Relaxed structures: C2 Ni5Ge3(001) on F-43m AlP(110)

3 cells of Ni5Ge3(001) on 5 of AlP(110), with [010] along [1-1-2]; the film is strained by +3.1% and −4.2% in the plane and +0.8% along its normal. The learned potential PET-MAD placed the film on the substrate, for up to three pairs of terminations. DFT then relaxed up to 6 Å on each side of the interface, with the rest of the substrate held and the rest of the film rigid, and the same atoms of each slab alone.

The strained slab of C2 Ni5Ge3(001) alone (54 Ge and 90 Ni atoms), relaxed in r2SCAN+rVV10:
144
Lattice="3.8633 5.4636 0 -11.59 10.9272 0 0 0 28.8" pbc="T T F"
Ge -0.137 1.559 6.602
Ge -2.712 7.023 6.602
Ge -5.287 12.487 6.602
Ni 1.927 2.764 7.218
Ni -7.087 8.228 7.218
Ni -0.648 8.228 7.218
Ge -2.486 4.032 7.604
Ni -0.895 5.758 7.593
Ni -4.963 7.175 7.65
Ni 1.476 7.175 7.649
Ge -5.061 9.496 7.605
Ni -9.909 11.222 7.593
Ni -3.47 11.222 7.593
Ni -7.538 12.639 7.649
Ge -7.637 14.959 7.605
Ge 1.253 4.883 7.671
Ge -7.761 10.347 7.669
Ge -1.322 10.347 7.671
Ni -0.335 3.216 8.295
Ni -2.91 8.68 8.296
Ni -5.485 14.144 8.296
Ni -3.194 6.009 8.791
Ni 3.245 6.01 8.791
Ni -5.77 11.473 8.79
Ge -7.462 7.324 9.295
Ge -1.023 7.324 9.295
Ge -10.038 12.787 9.295
Ni -5.575 5.906 9.833
Ni 0.864 5.906 9.833
Ni -8.151 11.369 9.832
Ni -1.489 4.685 9.879
Ni -10.504 10.148 9.879
Ni -4.065 10.148 9.879
Ge -1.65 2.369 10.194
Ge -4.226 7.832 10.193
Ge -6.802 13.295 10.193
Ni 0.565 3.571 10.673
Ni -8.45 9.035 10.674
Ni -2.011 9.035 10.674
Ge -3.685 4.712 10.826
Ge 2.754 4.712 10.826
Ge -6.261 10.176 10.825
Ni 0.243 1.157 11.113
Ni -2.333 6.621 11.113
Ni -4.908 12.084 11.113
Ni -6.364 7.835 11.361
Ni 0.075 7.835 11.362
Ni -8.939 13.298 11.361
Ge -0.369 5.374 11.914
Ge -9.383 10.838 11.914
Ge -2.945 10.838 11.914
Ni -4.465 6.729 12.456
Ni 1.973 6.73 12.456
Ni -7.041 12.193 12.456
Ni 1.657 4.211 12.859
Ni -7.357 9.674 12.859
Ni -0.918 9.674 12.859
Ge 0.221 2.393 13.027
Ge -2.355 7.857 13.027
Ge -4.93 13.32 13.027
Ni -2.524 5.498 13.29
Ni -11.538 10.961 13.29
Ni -5.099 10.961 13.29
Ge -2.696 3.134 13.574
Ge -5.272 8.597 13.574
Ge -7.847 14.061 13.574
Ni -6.715 6.781 13.777
Ni -0.276 6.781 13.777
Ni -9.29 12.244 13.777
Ni -0.596 4.254 14.148
Ni -9.611 9.718 14.148
Ni -3.172 9.718 14.148
Ge -4.634 5.674 14.664
Ge 1.805 5.674 14.664
Ge -7.209 11.138 14.664
Ni 1.331 3.116 15.225
Ni -7.684 8.579 15.225
Ni -1.245 8.579 15.225
Ni -2.763 4.335 15.544
Ni -5.338 9.799 15.544
Ni -7.914 15.262 15.544
Ge -1.5 6.282 15.732
Ge -10.514 11.745 15.732
Ge -4.075 11.745 15.732
Ni -5.668 7.413 16.03
Ni 0.771 7.413 16.03
Ni -8.243 12.876 16.03
Ge -0.838 3.073 16.323
Ge -3.414 8.537 16.323
Ge -5.989 14 16.323
Ni 0.427 5.024 16.474
Ni -8.588 10.488 16.474
Ni -2.149 10.488 16.474
Ni -3.666 6.228 16.833
Ni 2.773 6.228 16.833
Ni -6.242 11.691 16.833
Ge 2.299 3.701 17.359
Ge -6.716 9.164 17.359
Ge -0.277 9.164 17.359
Ni -1.677 5.23 17.942
Ni -10.692 10.693 17.942
Ni -4.253 10.694 17.942
Ni -2.096 2.723 18.221
Ni -4.672 8.187 18.221
Ni -7.247 13.651 18.221
Ge -5.845 6.149 18.458
Ge 0.594 6.149 18.458
Ge -8.42 11.613 18.458
Ni 0.203 3.793 18.605
Ni -8.812 9.257 18.605
Ni -2.373 9.257 18.605
Ge -0.131 1.498 19.121
Ge -2.707 6.961 19.121
Ge -5.282 12.425 19.121
Ni -3.993 4.927 19.359
Ni 2.446 4.927 19.359
Ni -6.932 7.889 19.413
Ni -0.493 7.889 19.413
Ni -6.569 10.391 19.359
Ni -9.507 13.353 19.413
Ge -1.701 4.07 20.125
Ge -4.277 9.533 20.125
Ge -6.852 14.997 20.125
Ni -4.797 7.112 20.494
Ni 1.642 7.112 20.494
Ni -7.373 12.576 20.494
Ni 0.315 2.986 20.998
Ni -8.7 8.45 20.998
Ni -2.261 8.45 20.998
Ni -0.194 0.504 21.312
Ni -2.769 5.968 21.312
Ni -5.345 11.431 21.312
Ni -3.435 3.529 21.536
Ni -6.011 8.993 21.536
Ni -8.586 14.456 21.536
Ge -5.051 5.082 21.638
Ge 1.388 5.082 21.638
Ge -7.626 10.546 21.638
Ge -7.039 6.965 21.736
Ge -0.6 6.965 21.736
Ge -9.615 12.429 21.736
Ni -0.86 4.752 22.138
Ni -9.874 10.216 22.138
Ni -3.435 10.216 22.138
